Relaxed structures from a DFT study of S substituting for Co at the coincidence interface of B20 CoSi(001) with O-terminated α-quartz SiO2(0001)

They can include metastable forms and reference structures, such as a clean host or a free molecule. Learned potentials proposed many of the starting structures, and made any amorphous part.

A periodic cell (Co80O84SSi116), relaxed in r2SCAN with the first 53 atoms held:
281
Lattice="8.7644 0 0 -4.3822 17.5288 0 0.4487 0.4788 22.386" pbc="T T T"
Si 4.961 2.106 0.055
Si 5.24 7.024 0.192
Co 1.742 8.999 0.379
Si 0.798 11.449 0.407
Si 0.875 2.585 0.453
Si -3.545 15.672 0.505
Si 0.904 15.664 0.513
Co 1.72 0.313 0.612
Co 6.08 4.742 0.554
Co 1.71 4.808 0.555
Si 0.775 6.864 0.585
Co 6.117 9.206 0.722
Co 1.696 13.531 0.729
Co 6.09 0.322 0.773
Co -2.66 13.545 0.801
Si -0.496 4.602 1.247
Si 8.269 0.207 1.279
Si -0.508 8.976 1.32
Si 3.877 13.313 1.329
Si 3.868 0.141 1.441
Co 3.057 2.437 1.383
Si 3.843 4.599 1.356
Co -1.408 6.84 1.446
Co 3.075 6.915 1.446
Si 3.875 9.056 1.356
Co -1.292 11.284 1.366
Si -0.504 13.457 1.439
Co 7.423 2.461 1.516
Co 2.893 11.208 1.535
Co -1.381 15.606 1.588
Co 3.031 15.618 1.562
Si 5.923 9.866 20.24
Si 1.779 1.91 20.289
Si 1.935 6.838 20.293
Si 1.665 12.05 20.29
Si -2.712 14.77 20.303
Si 1.408 17.558 20.334
Si 5.902 5.007 20.362
O 5.599 11.293 20.96
O 2.257 5.487 21.055
O 2.32 0.68 21.152
O 5.605 1.396 21.216
O 0.958 2.953 21.24
O -2.026 13.551 21.185
O 5.63 6.295 21.336
O 5.339 15.816 21.296
O 1.158 16.252 21.252
O 1.503 8 21.426
O 6.083 8.739 21.401
O 1.635 10.843 21.438
O 1.351 13.187 21.415
O 6.093 3.86 21.544
Si -2.283 12.115 22.076
Co 0.837 1.567 2.691
Co 5.192 1.593 2.739
Si 1.707 3.798 2.69
Si 6.036 3.795 2.653
Co 0.836 5.944 2.707
Co 5.183 5.957 2.68
Si 1.687 8.206 2.685
Si 6.037 8.178 2.723
Co 0.753 10.293 2.69
Co 5.194 10.347 2.784
Si -2.736 12.52 2.776
Si 1.659 12.572 2.79
Co 0.802 14.733 2.841
Co 5.151 14.717 2.783
Si -2.721 16.95 2.792
Si 1.691 16.949 2.818
Si -1.334 5.957 3.519
Si 3.064 5.981 3.535
Si -1.359 10.364 3.537
Si 3.05 1.593 3.562
Si 7.447 1.594 3.577
Co -0.404 3.725 3.601
Co 3.936 3.72 3.602
Co -0.447 8.107 3.607
Co 3.935 8.128 3.627
Si 3.041 10.364 3.581
Si -1.354 14.744 3.646
Si 3.04 14.744 3.636
Co -0.464 12.491 3.667
Co 3.91 12.491 3.682
Co -0.451 16.887 3.704
Co 3.944 16.895 3.688
Si 5.269 2.411 4.942
Co 1.76 4.641 4.868
Co 6.127 4.638 4.854
Si 0.88 6.793 4.905
Si 5.25 6.778 4.904
Co 1.725 9.045 4.874
Co 6.094 9.035 4.886
Co -2.671 13.42 4.943
Co 1.732 0.287 4.957
Co 6.145 0.276 4.959
Si 0.87 2.405 4.976
Si 0.851 11.176 4.955
Si 5.236 11.184 4.982
Co 1.729 13.411 4.964
Si -3.54 15.575 5.021
Si 0.867 15.579 5.028
Si -0.497 4.618 5.705
Si 3.89 4.592 5.731
Co -1.381 6.845 5.749
Si -0.534 8.999 5.724
Si 3.867 0.227 5.841
Co 3.015 2.449 5.821
Co 7.413 2.461 5.822
Co 3.009 6.848 5.777
Si 3.861 8.994 5.755
Co -1.391 11.233 5.834
Co 2.964 11.236 5.845
Si -0.521 13.373 5.8
Si 3.862 13.369 5.821
Si 8.263 0.23 5.861
Co -1.405 15.645 5.858
Co 2.997 15.632 5.882
Co 0.833 5.944 7.03
Co 5.188 5.935 7.041
Co 5.219 1.555 7.07
Si 1.722 3.769 7.137
Si 1.689 8.151 7.12
Si 6.05 8.169 7.08
Co 0.804 10.258 7.057
Co 5.157 10.303 7.102
Co 0.81 14.685 7.114
Co 0.811 1.559 7.192
Si 6.092 3.752 7.166
Si -2.738 12.551 7.189
Co 5.139 14.732 7.169
Si 1.636 12.489 7.338
Si -2.729 16.929 7.274
Si 1.695 16.956 7.303
Co 3.939 3.745 7.931
Co -0.413 3.882 7.901
Si -1.304 6.039 7.894
Si 3.038 5.984 7.896
Co -0.456 8.12 7.922
Si 2.987 10.301 7.923
Si 2.922 14.638 7.937
Si -1.376 14.666 7.862
Si 3.191 1.611 8.02
Si 7.42 1.57 8.007
Co 3.89 8.103 8.017
Si -1.257 10.425 8.013
Co 3.895 12.485 8.011
Co -0.546 12.58 8.026
Co -0.402 16.817 8.097
Co 3.834 16.912 8.184
Co 1.71 4.722 9.239
Co 6.149 4.791 9.171
Co 6.134 9.065 9.161
Co 1.937 0.351 9.304
Si 5.304 6.858 9.302
Co -2.753 13.359 9.341
Si 0.626 2.558 9.422
Si 0.819 6.836 9.404
Co 1.762 8.925 9.376
Co 0.67 11.093 9.441
Si 5.228 11.115 9.433
Co 1.605 15.804 9.461
Co 5.871 0.633 9.553
Co 1.893 13.253 9.616
Si -2.721 15.678 9.732
Co 7.091 2.826 9.765
Co 3.949 14.921 9.806
Si 4.042 4.763 9.881
Co -0.557 14.78 9.889
Si -0.508 9.139 9.991
Co 2.926 11.061 9.979
Co -1.323 7.028 10.125
Si 4.017 9.036 10.143
Si -0.512 4.8 10.169
Co 2.977 6.722 10.215
Si -0.889 12.513 10.369
Si -0.492 17.203 10.365
Si 3.213 17.027 10.456
Si 4.073 12.872 10.625
S 1.593 1.623 10.992
Si 5.746 2.026 11.326
Si 1.638 14.589 11.317
Si 1.891 5.125 11.389
Si 1.589 10.007 11.407
O 4.027 8.068 11.572
O 4.387 2.786 11.884
O 0.206 4.974 11.881
O -1.23 12.121 11.947
O 3.772 17.425 11.942
O 7.123 6.813 11.981
O -0.831 17.105 12.005
O 0.156 14.769 12.079
O 0.123 9.928 12.201
O 4.33 12.725 12.25
O 2.56 4.472 12.707
O 2.54 14.624 12.683
O 6.528 1.76 12.759
O 2.478 9.722 12.771
Si -0.716 5.971 12.936
Si 3.592 8.596 13.073
Si -0.574 11.138 13.053
Si -0.408 15.954 13.071
Si 7.845 0.911 13.181
Si 3.68 3.408 13.208
Si 3.658 13.681 13.365
O 0.288 1.892 13.636
O 0.414 6.817 13.714
O 4.831 9.261 13.823
O 7.303 4.956 13.943
O 0.508 11.99 13.895
O 2.971 7.397 13.956
O -1.596 10.401 14.032
O 4.752 14.647 14.006
O -1.517 15.249 13.993
O 0.667 16.65 14.031
O 2.905 2.286 14.069
O 4.74 4.226 14.092
O 2.99 12.755 14.494
O 3.126 17.528 14.463
Si 1.463 1.997 14.757
Si 1.609 7.038 14.77
Si 6.02 9.624 14.839
Si 6.094 4.514 14.919
Si -2.691 14.63 14.909
Si 1.599 12.2 15.073
Si 1.762 17.023 15.148
O 1.543 0.571 15.491
O 6.55 8.256 15.524
O -2.401 13.125 15.454
O 1.852 5.7 15.617
O 6.509 3.162 15.693
O 1.203 8.251 15.749
O 1.154 3.17 15.827
O 1.938 10.787 15.753
O 2.135 15.678 15.944
O 5.813 5.726 15.954
O 5.517 10.644 15.986
O 5.578 0.68 16.098
O 1.03 13.262 16.159
O -2.957 15.545 16.197
Si 6.108 7.157 16.637
Si 5.882 12.09 16.616
Si 1.456 4.525 16.652
Si 1.475 9.547 16.66
Si -2.997 17.068 16.714
Si 5.99 2.09 16.795
Si 1.468 14.614 16.95
O 4.741 7.655 17.344
O 4.532 12.595 17.341
O 0.103 9.955 17.403
O 4.703 2.701 17.541
O 0.117 4.913 17.474
O 4.368 17.255 17.501
O 0.15 15.288 17.578
O -1.699 17.262 17.649
O 2.707 4.39 17.658
O 7.297 7.011 17.723
O 2.647 9.254 17.718
O -1.672 11.921 17.688
O 7.199 1.856 17.834
O 2.582 14.267 18.066
Si 3.836 8.437 18.425
Si -0.627 10.944 18.442
Si 3.786 3.577 18.538
Si -0.52 5.965 18.528
Si -0.668 16.354 18.487
Si 8.17 0.797 18.577
Si 3.79 13.325 18.574
O 0.7 1.553 19.133
O 0.35 17.429 19.128
O 4.751 9.51 19.217
O 0.472 11.847 19.224
O 4.741 4.635 19.333
O 0.663 6.766 19.269
O 4.907 14.176 19.345
O 3.213 7.395 19.471
O -1.422 10.007 19.492
O 3.079 12.222 19.542
O -1.501 15.443 19.514
O 3.049 2.632 19.586
O 7.303 5.18 19.592
O 2.911 17.579 19.717

A periodic cell (Co80O84SSi116), relaxed in r2SCAN with the first 53 atoms held:
281
Lattice="8.7644 0 0 -4.3822 17.5288 0 0.4487 0.4788 22.386" pbc="T T T"
Si 4.961 2.106 0.055
Si 5.24 7.024 0.192
Co 1.742 8.999 0.379
Si 0.798 11.449 0.407
Si 0.875 2.585 0.453
Si -3.545 15.672 0.505
Si 0.904 15.664 0.513
Co 1.72 0.313 0.612
Co 6.08 4.742 0.554
Co 1.71 4.808 0.555
Si 0.775 6.864 0.585
Co 6.117 9.206 0.722
Co 1.696 13.531 0.729
Co 6.09 0.322 0.773
Co -2.66 13.545 0.801
Si -0.496 4.602 1.247
Si 8.269 0.207 1.279
Si -0.508 8.976 1.32
Si 3.877 13.313 1.329
Si 3.868 0.141 1.441
Co 3.057 2.437 1.383
Si 3.843 4.599 1.356
Co -1.408 6.84 1.446
Co 3.075 6.915 1.446
Si 3.875 9.056 1.356
Co -1.292 11.284 1.366
Si -0.504 13.457 1.439
Co 7.423 2.461 1.516
Co 2.893 11.208 1.535
Co -1.381 15.606 1.588
Co 3.031 15.618 1.562
Si 5.923 9.866 20.24
Si 1.779 1.91 20.289
Si 1.935 6.838 20.293
Si 1.665 12.05 20.29
Si -2.712 14.77 20.303
Si 1.408 17.558 20.334
Si 5.902 5.007 20.362
O 5.599 11.293 20.96
O 2.257 5.487 21.055
O 2.32 0.68 21.152
O 5.605 1.396 21.216
O 0.958 2.953 21.24
O -2.026 13.551 21.185
O 5.63 6.295 21.336
O 5.339 15.816 21.296
O 1.158 16.252 21.252
O 1.503 8 21.426
O 6.083 8.739 21.401
O 1.635 10.843 21.438
O 1.351 13.187 21.415
O 6.093 3.86 21.544
Si -2.283 12.115 22.076
Si 6.032 3.793 2.645
Co 0.835 1.564 2.689
Co 5.186 1.59 2.737
Si 1.701 3.797 2.683
Co 0.833 5.945 2.704
Co 5.177 5.959 2.675
Si 1.684 8.208 2.683
Si 6.033 8.179 2.722
Co 0.75 10.294 2.694
Co 5.189 10.346 2.79
Si -2.74 12.518 2.78
Si 1.657 12.57 2.795
Co 0.799 14.728 2.848
Co 5.149 14.712 2.789
Si -2.724 16.945 2.793
Si 1.684 16.942 2.818
Si -1.335 5.956 3.515
Si 3.056 5.983 3.531
Si -1.364 10.364 3.541
Si 3.041 1.584 3.56
Si 7.442 1.585 3.566
Co -0.411 3.727 3.591
Co 3.927 3.716 3.591
Co -0.452 8.112 3.602
Co 3.927 8.128 3.627
Si 3.037 10.363 3.586
Si 3.035 14.739 3.642
Co -0.469 12.487 3.674
Co 3.906 12.488 3.692
Si -1.36 14.737 3.651
Co -0.459 16.88 3.706
Co 3.94 16.887 3.686
Co 6.123 4.635 4.838
Si 5.249 2.403 4.927
Co 1.74 4.642 4.857
Si 0.869 6.793 4.899
Si 5.24 6.779 4.894
Co 1.722 9.04 4.876
Co 6.086 9.03 4.888
Co 1.716 0.282 4.965
Co 6.137 0.27 4.956
Si 0.865 2.412 4.963
Si 0.845 11.171 4.964
Si 5.227 11.177 4.996
Co -2.679 13.413 4.956
Co 1.725 13.405 4.974
Si -3.55 15.563 5.032
Si 0.858 15.57 5.038
Si -0.503 4.609 5.715
Si 3.876 4.599 5.694
Co -1.385 6.842 5.731
Si -0.543 8.992 5.726
Si 3.847 0.207 5.846
Si 8.258 0.22 5.842
Co 2.995 2.444 5.81
Co 7.41 2.458 5.798
Co 2.99 6.834 5.788
Si 3.852 8.973 5.768
Co -1.399 11.225 5.845
Si -0.528 13.364 5.813
Si 3.854 13.361 5.838
Co 2.956 11.223 5.862
Co -1.417 15.63 5.871
Co 2.987 15.636 5.904
Co 5.183 1.545 7.05
Co 0.832 5.924 7.034
Co 5.163 5.945 7.005
Si 6.091 3.768 7.09
Si 1.685 8.133 7.123
Si 6.031 8.149 7.079
Co 0.796 10.239 7.06
Co 5.143 10.285 7.114
Co 0.798 14.677 7.131
Co 0.769 1.575 7.186
Si 1.712 3.806 7.163
Si -2.747 12.538 7.21
Co 5.13 14.728 7.189
Si -2.736 16.928 7.271
Si 1.654 16.929 7.325
Si 1.628 12.474 7.355
Co 3.95 3.752 7.835
Si 7.287 1.536 7.901
Si 2.965 5.856 7.94
Si -1.303 6.021 7.855
Co -0.459 8.092 7.914
Si 2.975 10.263 7.939
Si -1.387 14.659 7.89
Si 3.128 1.627 7.994
Co -0.411 3.847 7.979
Co 3.862 8.034 8.038
Si -1.266 10.406 8.027
Co 3.883 12.471 8.033
Co -0.553 12.561 8.04
Si 2.911 14.629 7.954
Co -0.452 16.814 8.135
Co 3.851 16.953 8.224
Co 6.112 4.803 9.071
Co 6.13 9.027 9.163
Co 1.809 0.38 9.276
Si 0.818 6.709 9.323
Si 5.28 6.82 9.302
Si 0.303 2.192 9.405
Co 1.764 8.851 9.409
Co 0.675 11.045 9.439
Si 5.218 11.076 9.449
Co -2.751 13.348 9.361
Co 1.622 15.809 9.465
Co 5.817 0.62 9.624
Co 1.854 13.227 9.649
Co 6.934 2.777 9.708
Si 4.057 4.637 9.828
Co 3.939 14.906 9.822
Si -2.743 15.686 9.751
Co -0.565 14.831 9.917
Co 3.777 2.311 10.024
Si -0.498 9.084 9.975
Co 2.914 11.021 9.987
Si -0.711 4.746 10.143
Co 2.884 6.52 10.13
Co -1.335 6.976 10.104
Si 4.001 8.969 10.162
Si -0.821 12.549 10.374
Si -0.585 17.314 10.406
Si 3.26 17.034 10.471
Si 4.056 12.842 10.62
S 1.837 2.682 10.856
Si 1.651 14.6 11.336
Si 5.891 1.999 11.429
Si 1.957 4.886 11.391
Si 1.593 9.944 11.427
O 4.1 8.075 11.608
O 0.233 4.862 11.784
O 3.97 17.515 11.881
O 7.183 6.735 11.977
O -1.171 12.155 11.951
O -0.964 17.138 12.036
O 4.491 2.664 12.068
O 0.171 14.855 12.083
O 0.142 9.935 12.238
O 4.297 12.679 12.247
O 2.561 14.627 12.702
O 6.709 1.783 12.83
O 2.716 4.584 12.81
O 2.504 9.699 12.785
Si -0.589 5.928 12.891
Si 3.671 8.627 13.091
Si -0.513 11.179 13.063
Si -0.393 16.031 13.083
Si 8.022 0.902 13.189
Si 3.796 3.471 13.321
Si 3.699 13.684 13.36
O 0.471 1.877 13.618
O 0.605 6.78 13.565
O 4.908 9.346 13.797
O 0.601 12.036 13.862
O 4.859 14.638 13.907
O 0.746 16.778 13.934
O 7.501 4.968 14
O 3.1 7.446 14.037
O 4.928 4.286 14.09
O -1.527 10.492 14.089
O -1.419 15.318 14.095
O 3.019 2.395 14.23
O 3.252 17.485 14.435
O 3.06 12.808 14.548
Si 1.687 7.061 14.737
Si 1.551 2.043 14.821
Si 6.068 9.696 14.848
Si -2.654 14.667 14.908
Si 6.257 4.566 14.954
Si 1.653 12.228 15.077
Si 1.834 17.067 15.092
O 6.586 8.327 15.543
O -2.367 13.176 15.485
O 1.614 0.622 15.552
O 1.871 5.741 15.629
O 1.18 8.282 15.671
O 6.616 3.218 15.757
O 1.964 10.807 15.754
O 1.133 3.213 15.85
O 2.107 15.702 15.893
O 5.68 0.739 16.04
O 5.932 5.786 15.955
O 5.523 10.696 15.99
O 1.048 13.278 16.155
O -3.03 15.583 16.169
Si 6.149 7.224 16.649
Si 1.472 9.551 16.625
Si 5.896 12.132 16.629
Si 1.453 4.574 16.664
Si -3.014 17.088 16.732
Si 6.021 2.132 16.804
Si 1.47 14.644 16.927
O 4.756 7.67 17.338
O 4.537 12.628 17.343
O 0.105 9.966 17.378
O 4.687 2.723 17.489
O 0.105 4.971 17.463
O 4.333 17.302 17.479
O 0.149 15.303 17.563
O 2.697 4.417 17.674
O 2.635 9.219 17.685
O -1.664 11.941 17.703
O -1.734 17.233 17.695
O 7.311 7.089 17.765
O 7.162 1.886 17.912
O 2.594 14.316 18.041
Si 3.834 8.437 18.418
Si -0.624 10.941 18.434
Si 3.783 3.578 18.525
Si -0.528 6.003 18.537
Si -0.666 16.344 18.501
Si 8.156 0.811 18.597
Si 3.783 13.358 18.564
O 0.697 1.552 19.139
O 0.355 17.429 19.122
O 4.737 9.513 19.223
O 0.476 11.832 19.225
O 4.748 4.619 19.331
O 0.661 6.783 19.282
O 4.904 14.202 19.339
O 3.212 7.391 19.462
O -1.428 10.001 19.476
O 3.069 12.253 19.529
O -1.474 15.419 19.534
O 3.048 2.619 19.563
O 7.296 5.195 19.584
O 2.917 17.566 19.731

A periodic cell (Co81O84Si116), relaxed in r2SCAN with the first 53 atoms held:
281
Lattice="8.7644 0 0 -4.3822 17.5288 0 0.4487 0.4788 22.386" pbc="T T T"
Si 4.961 2.106 0.055
Si 5.24 7.024 0.192
Co 1.742 8.999 0.379
Si 0.798 11.449 0.407
Si 0.875 2.585 0.453
Si -3.545 15.672 0.505
Si 0.904 15.664 0.513
Co 1.72 0.313 0.612
Co 6.08 4.742 0.554
Co 1.71 4.808 0.555
Si 0.775 6.864 0.585
Co 6.117 9.206 0.722
Co 1.696 13.531 0.729
Co 6.09 0.322 0.773
Co -2.66 13.545 0.801
Si -0.496 4.602 1.247
Si 8.269 0.207 1.279
Si -0.508 8.976 1.32
Si 3.877 13.313 1.329
Si 3.868 0.141 1.441
Co 3.057 2.437 1.383
Si 3.843 4.599 1.356
Co -1.408 6.84 1.446
Co 3.075 6.915 1.446
Si 3.875 9.056 1.356
Co -1.292 11.284 1.366
Si -0.504 13.457 1.439
Co 7.423 2.461 1.516
Co 2.893 11.208 1.535
Co -1.381 15.606 1.588
Co 3.031 15.618 1.562
Si 5.923 9.866 20.24
Si 1.779 1.91 20.289
Si 1.935 6.838 20.293
Si 1.665 12.05 20.29
Si -2.712 14.77 20.303
Si 1.408 17.558 20.334
Si 5.902 5.007 20.362
O 5.599 11.293 20.96
O 2.257 5.487 21.055
O 2.32 0.68 21.152
O 5.605 1.396 21.216
O 0.958 2.953 21.24
O -2.026 13.551 21.185
O 5.63 6.295 21.336
O 5.339 15.816 21.296
O 1.158 16.252 21.252
O 1.503 8 21.426
O 6.083 8.739 21.401
O 1.635 10.843 21.438
O 1.351 13.187 21.415
O 6.093 3.86 21.544
Si -2.283 12.115 22.076
Co 0.841 1.565 2.69
Co 5.196 1.591 2.737
Si 1.712 3.796 2.695
Si 6.041 3.793 2.657
Co 0.848 5.94 2.713
Co 5.19 5.951 2.688
Si 1.693 8.196 2.697
Si 6.045 8.171 2.732
Co 0.76 10.281 2.697
Co 5.202 10.335 2.795
Si -2.733 12.511 2.779
Si 1.662 12.563 2.795
Co 0.807 14.723 2.841
Co 5.152 14.709 2.785
Si -2.723 16.944 2.788
Si 1.69 16.941 2.813
Si -1.319 5.945 3.526
Si 3.074 5.971 3.547
Si -1.349 10.35 3.547
Si 3.058 1.586 3.561
Si 7.451 1.592 3.575
Co -0.397 3.721 3.602
Co 3.942 3.713 3.607
Co -0.434 8.09 3.624
Co 3.946 8.112 3.642
Si 3.048 10.349 3.587
Si -1.35 14.729 3.644
Si 3.041 14.732 3.637
Co -0.456 12.475 3.675
Co 3.916 12.476 3.691
Co -0.448 16.873 3.697
Co 3.944 16.886 3.689
Co 1.74 0.275 4.946
Co 6.145 0.264 4.945
Si 5.283 2.404 4.936
Co 1.772 4.624 4.889
Co 6.155 4.617 4.869
Si 0.9 6.769 4.935
Si 5.269 6.758 4.919
Co 1.745 9.022 4.896
Co 6.115 9.015 4.905
Co -2.66 13.405 4.947
Si 0.886 2.395 4.963
Si 0.861 11.155 4.968
Si 5.249 11.164 4.997
Co 1.735 13.395 4.972
Si -3.539 15.559 5.017
Si 0.871 15.563 5.03
Si -0.467 4.578 5.745
Si 3.911 4.567 5.748
Si -0.515 8.973 5.748
Si 3.871 0.206 5.831
Co 3.032 2.424 5.836
Co 7.435 2.463 5.828
Co -1.353 6.808 5.763
Co 3.036 6.815 5.813
Si 3.883 8.965 5.777
Si -0.509 13.36 5.809
Si 3.864 13.352 5.828
Si 8.234 0.22 5.86
Co -1.374 11.212 5.855
Co 2.976 11.212 5.856
Co -1.393 15.626 5.855
Co 2.996 15.621 5.889
Co 5.235 1.533 7.043
Co 5.245 5.889 7.05
Co 0.784 1.535 7.127
Si 1.73 3.733 7.129
Co 0.868 5.875 7.085
Si 1.727 8.111 7.149
Si 6.084 8.133 7.105
Co 0.83 10.226 7.073
Co 5.183 10.271 7.122
Co 0.821 14.68 7.127
Si 6.122 3.706 7.177
Si -2.726 12.532 7.195
Co 5.141 14.71 7.16
Si -2.73 16.91 7.214
Si 1.692 16.967 7.3
Si 1.651 12.478 7.352
Si -1.251 5.987 7.876
Co -0.416 8.071 7.948
Si 3.014 10.28 7.936
Si -1.372 14.664 7.866
Si 3.227 1.556 8.046
Co 3.98 3.727 7.952
Si 3.121 5.924 7.952
Si -1.228 10.403 8.043
Co 3.908 12.469 8.014
Co -0.536 12.576 8.034
Si 2.943 14.658 7.959
Si 7.378 1.605 8.136
Co -0.354 3.655 8.119
Co 3.939 8.05 8.055
Co -0.434 16.829 8.133
Co 3.872 16.935 8.161
Co 1.753 0.318 9.209
Co 6.323 4.724 9.166
Co 6.168 9.025 9.188
Co 1.839 4.635 9.286
Si 5.334 6.751 9.338
Co -2.755 13.364 9.334
Si 1.11 2.432 9.371
Si 0.916 6.817 9.441
Co 1.801 8.909 9.394
Si 5.249 11.105 9.449
Co 1.618 15.941 9.414
Co 5.54 0.926 9.523
Co 0.685 11.085 9.45
Co 1.897 13.311 9.601
Si -2.711 15.669 9.728
Co 3.918 15.012 9.844
Co -0.53 14.781 9.889
Si 4.148 4.553 10.03
Si -0.474 9.082 10
Co 2.94 11.073 9.98
Co 3.239 2.399 10.106
Si -0.378 4.83 10.096
Co -1.287 6.946 10.122
Si 4.042 9.029 10.15
Co 3.068 6.665 10.245
Si 3.045 17.402 10.265
Si -0.852 12.554 10.37
Si -0.762 17.527 10.416
Si 4.066 12.919 10.575
Si 5.7 2.538 11.186
Si 1.674 14.712 11.273
Co 5.848 4.97 11.361
Si 1.996 5.096 11.425
Si 1.595 10.01 11.409
O 4.077 8.075 11.59
O 3.801 17.772 11.68
O 0.261 4.881 11.853
O -1.215 12.145 11.942
O 6.981 6.472 12.031
O 0.17 14.914 11.992
O -1.09 17.13 12.009
O 4.205 2.441 12.058
O 0.133 9.938 12.217
O 4.328 12.789 12.203
O 6.782 2.272 12.456
O 2.556 14.715 12.657
O 2.558 4.424 12.794
O 2.484 9.714 12.774
Si -0.63 5.84 12.949
Si 7.888 1.197 12.973
Si -0.572 11.155 13.046
Si -0.479 16.021 13.016
Si 3.604 8.6 13.076
Si 3.698 3.384 13.287
Si 3.659 13.735 13.326
O 0.461 1.961 13.513
O 0.447 6.85 13.588
O 4.952 4.283 13.818
O 4.826 9.268 13.849
O 2.99 7.383 13.949
O 0.5 12.007 13.898
O 0.593 16.783 13.929
O -1.605 10.416 14.016
O 4.761 14.675 13.994
O -1.484 15.218 13.978
O 7.516 4.901 14.097
O 2.986 17.801 14.199
O 2.998 2.418 14.363
O 2.989 12.781 14.432
Si 1.596 7.069 14.723
Si 1.469 2.041 14.794
Si 6.028 9.64 14.843
Si 6.162 4.522 14.898
Si -2.677 14.633 14.892
Si 1.741 17.145 14.994
Si 1.604 12.255 15.051
O -2.398 13.129 15.441
O 1.477 0.594 15.485
O 6.565 8.265 15.517
O 1.762 5.729 15.593
O 6.44 3.162 15.688
O 1.19 8.317 15.657
O 1.037 3.189 15.848
O 1.935 10.866 15.787
O 2.159 15.79 15.776
O 5.785 5.747 15.88
O 5.532 10.65 15.998
O 5.565 0.705 16.057
O 1.056 13.376 16.084
O -2.933 15.56 16.175
Si 1.421 4.542 16.645
Si 6.103 7.161 16.614
Si 1.475 9.578 16.628
Si 5.896 12.102 16.613
Si -2.999 17.076 16.707
Si 5.968 2.083 16.803
Si 1.525 14.738 16.84
O 4.743 7.652 17.331
O 4.547 12.611 17.332
O 0.104 9.947 17.393
O 0.114 4.914 17.51
O 0.217 15.385 17.522
O 4.367 17.243 17.5
O 4.696 2.686 17.567
O 2.721 4.395 17.594
O -1.698 17.284 17.633
O 7.286 6.989 17.701
O 2.65 9.233 17.669
O -1.653 11.933 17.677
O 7.2 1.846 17.81
O 2.656 14.37 17.937
Si 3.833 8.437 18.411
Si -0.626 10.938 18.435
Si 3.774 3.594 18.529
Si -0.527 5.976 18.542
Si 3.786 13.379 18.529
Si -0.662 16.37 18.468
Si 8.17 0.792 18.57
O 0.695 1.548 19.134
O 0.33 17.449 19.144
O 4.741 9.506 19.219
O 0.467 11.828 19.233
O 4.74 4.646 19.322
O 0.651 6.785 19.277
O 4.899 14.193 19.344
O 3.202 7.394 19.45
O -1.434 9.997 19.47
O 3.038 12.291 19.488
O -1.504 15.423 19.467
O 3.023 2.663 19.575
O 7.302 5.185 19.601
O 2.904 17.576 19.703
